Crystal record: Nb15Ga (Pm-3m)

Nb15Ga was derived from Nb15In (Pm-3m; itself a constructed crystal) by replacing In by Ga.

How was it computed?
Structure relaxed by r2SCAN in the program VASP. Relaxed separately: PBEsol (VASP) and the machine-learned potential MACE-MPA-0.

Computing times, on virtual CPUs of a shared Intel Xeon server
Method | k-points | One run
r2SCAN (VASP) | 5×5×5 | 4.5 min on 4 CPUs
PBEsol (VASP) | 5×5×5 | 3 min on 2 CPUs
OFR2 (VASP) | 5×5×5 | 4.7 min on 2 CPUs
MACE-MPA-0 | n/a | under 1 s on 1 CPU
One run is the wall time to compute the 16-atom cell from scratch, at fixed geometry with those k-points, plus any analysis of its bands, orbitals and charges, which differs between methods.

The density of states is a broadened average over interpolated bands, and can be 20% or more from the value at the Fermi level itself. The k-mesh alone can make changes of about 3% in the density of states, so its trend here is hardly resolved.

What does the calculation predict?
Formation energy (eV/atom): r2SCAN gives −0.045, PBEsol gives −0.039, MACE-MPA-0 gives −0.041
Volume per atom (Å³): r2SCAN gives 17.82, PBEsol gives 17.32, MACE-MPA-0 gives 17.98
Bulk modulus (GPa): MACE-MPA-0 gives 170
Density of states within 0.4 eV of E_F (states/eV per atom): r2SCAN gives 1.10, PBEsol gives 1.12

It has no band gap in r2SCAN, and the states at the Fermi level are mainly Nb d.

What is known of its stability?
At 0 K, MACE-MPA-0 finds no imaginary vibration at the zone centre.

Where are the atoms?
Cubic, Pm-3m (No. 221), with a = 6.581 Å
Nb 1a (0, 0, 0), 3c (0, 1/2, 1/2), 3d (0, 0, 1/2), 8g (0.248, 0.248, 0.248)
Ga 1b (1/2, 1/2, 1/2)